Relaxed structures from a DFT study of the aqueous cleavage of the Zn-O bond of Zn(OH)(H2O)2-OGa(OH)2(H2O) (a cluster model of an oxide of In, Ga, Zn or Sn, such as IGZO or ITO) by H3PO4; 3 further explicit waters

They can include metastable forms and fragments. Learned potentials proposed many of the starting structures.

The reactants' complex (1 Ga, 18 H, 14 O, 1 P and 1 Zn atoms, singlet), relaxed in B3LYP-D4 in a continuum of water:
35
pbc="F F F"
O 0.334 -2.475 2.223
Ga -0.726 -1.692 0.912
O 0.056 -2.206 -0.718
O -2.535 -2.052 0.899
O -0.395 0.165 0.885
Zn -0.671 1.226 -0.795
O -1.141 -0.308 -2.169
O -0.292 3.19 -0.14
O 1.214 1.286 -1.718
O 2.843 -2.085 1.529
P 3.071 -0.743 0.695
O 2.276 0.374 1.351
O 2.421 -1.051 -0.754
O 4.532 -0.524 0.498
O -2.683 1.766 -0.868
O -3.67 -0.698 -1.102
O 2.312 2.822 0.307
H 0.126 -2.162 3.116
H 0.024 -3.155 -0.908
H -2.948 -1.915 1.765
H 0.554 0.303 1.144
H -2.089 -0.545 -2.058
H -0.847 3.47 0.605
H 0.649 3.247 0.169
H 1.674 0.435 -1.525
H 1.776 1.954 -1.268
H 1.891 -2.231 1.845
H -0.656 -1.108 -1.828
H 1.546 -1.558 -0.743
H -3.246 0.945 -0.888
H -2.985 2.295 -0.113
H -3.347 -1.241 -0.328
H -4.545 -1.035 -1.345
H 2.403 1.943 0.772
H 3.074 3.364 0.557

The products' complex (1 Ga, 18 H, 14 O, 1 P and 1 Zn atoms, singlet), relaxed in B3LYP-D4 in a continuum of water:
35
pbc="F F F"
O 0.717 0.235 4.236
Ga 0.736 -0.562 2.58
O -1.043 -0.697 1.954
O 1.466 -2.294 2.479
O 1.718 0.36 1.301
Zn -0.467 0.544 -1.449
O 0.768 2.103 -1.783
O -1.516 0.299 -3.136
O -1.68 0.997 0.06
O 0.045 -3.254 -2.083
P 0.238 -2.454 -0.836
O 0.661 -0.99 -1.042
O 1.332 -3.15 0.063
O -1.119 -2.455 -0.006
O 1.447 2.854 0.642
O -1.182 3.474 0.925
O -0.941 -1.992 -4.225
H 1.585 0.187 4.664
H -1.132 -1.818 0.78
H 1.019 -2.923 3.065
H -1.553 1.93 0.397
H 0.379 2.829 -2.298
H -2.479 0.349 -3.025
H -1.321 -0.584 -3.598
H -1.492 0.391 0.841
H 1.588 -0.09 0.443
H -1.692 -0.848 2.658
H 1.589 1.909 0.982
H 1.397 -2.818 1.039
H 2.257 3.351 0.832
H 1.086 2.502 -0.916
H -0.199 3.382 0.943
H -1.445 3.619 1.847
H -0.543 -2.493 -3.46
H -0.224 -1.895 -4.871

An intermediate (1 Ga, 18 H, 14 O, 1 P and 1 Zn atoms, singlet), relaxed in B3LYP-D4 in a continuum of water:
35
pbc="F F F"
O -0.437 0.572 4.3
Ga -0.306 0.539 2.474
O 1.071 1.658 1.864
O -1.87 0.889 1.504
O 0.231 -1.079 1.672
Zn 0.287 -1.248 -0.394
O 2.392 -1.42 -0.342
O 0.254 -1.211 -2.51
O 0.167 -3.401 -0.357
O -1.511 2.401 -0.601
P -0.235 2.064 -1.496
O -0.646 1.269 -2.719
O 0.616 1.027 -0.594
O 0.535 3.32 -1.738
O -1.802 -1.093 -0.342
O 3.333 0.187 1.578
O -2.916 -0.158 -2.637
H -1.235 0.118 4.61
H 1.025 2.581 2.155
H -2.626 1.155 2.049
H 1.045 -1.426 2.067
H 2.807 -1.177 -1.184
H -0.043 -0.283 -2.738
H 1.134 -1.314 -2.905
H -0.675 -3.743 -0.698
H 0.853 -3.845 -0.881
H -1.671 1.808 0.204
H 2.793 -0.81 0.342
H 0.891 1.401 0.31
H -2.248 -0.793 -1.177
H -2.024 -0.411 0.339
H 4.078 0.744 1.307
H 2.58 0.812 1.737
H -3.691 0.396 -2.463
H -2.156 0.473 -2.736

An intermediate (1 Ga, 18 H, 14 O, 1 P and 1 Zn atoms, singlet), relaxed in B3LYP-D4 in a continuum of water:
35
pbc="F F F"
O 0.821 0.201 4.521
Ga 0.542 -0.02 2.719
O -1.038 -0.909 2.241
O 2.053 -0.846 1.975
O 0.276 1.564 1.73
Zn -0.231 1.353 -0.259
O 1.446 2.578 -0.651
O -1.073 1.895 -2.111
O -2.133 0.834 0.41
O 0.257 -2.463 -2.194
P 0.391 -1.848 -0.836
O 0.592 -0.346 -0.815
O 1.632 -2.487 -0.064
O -0.899 -2.238 0.009
O -3.45 -0.438 -1.57
O -1.359 -0.519 -3.381
O 3.359 1.114 0.54
H 0.035 0.558 4.962
H -0.961 -1.769 0.905
H 2.636 -1.217 2.655
H -1.974 0.191 1.143
H 2.218 2.073 -0.261
H -1.145 1.072 -2.66
H -0.532 2.511 -2.629
H -2.644 0.341 -0.288
H 1 2.196 1.853
H -1.443 -1.401 2.97
H -2.762 -0.547 -2.268
H 1.859 -1.928 0.747
H -3.7 -1.34 -1.318
H 1.641 2.677 -1.596
H -1.517 -0.643 -4.329
H -0.749 -1.245 -3.098
H 3.937 0.664 -0.095
H 2.912 0.385 1.042

A reactant or product on its own (7 H, 7 O, 1 P and 1 Zn atoms, singlet), relaxed in B3LYP-D4 in a continuum of water:
16
pbc="F F F"
O -2.056 -0.445 -1.302
P -2.131 -0.71 0.197
O -2.748 0.686 0.789
O -3.005 -1.852 0.635
O -0.704 -0.823 0.814
Zn 0.871 -0.075 0.019
O 1.563 1.568 0.975
O 0.322 0.236 -1.893
O 2.552 -1.196 0.002
H -2.915 0.646 1.744
H 0.89 2.228 1.216
H 2.277 2.062 0.535
H 0.401 1.151 -2.207
H -0.682 0.024 -1.809
H 2.527 -1.971 -0.585
H 2.839 -1.529 0.87
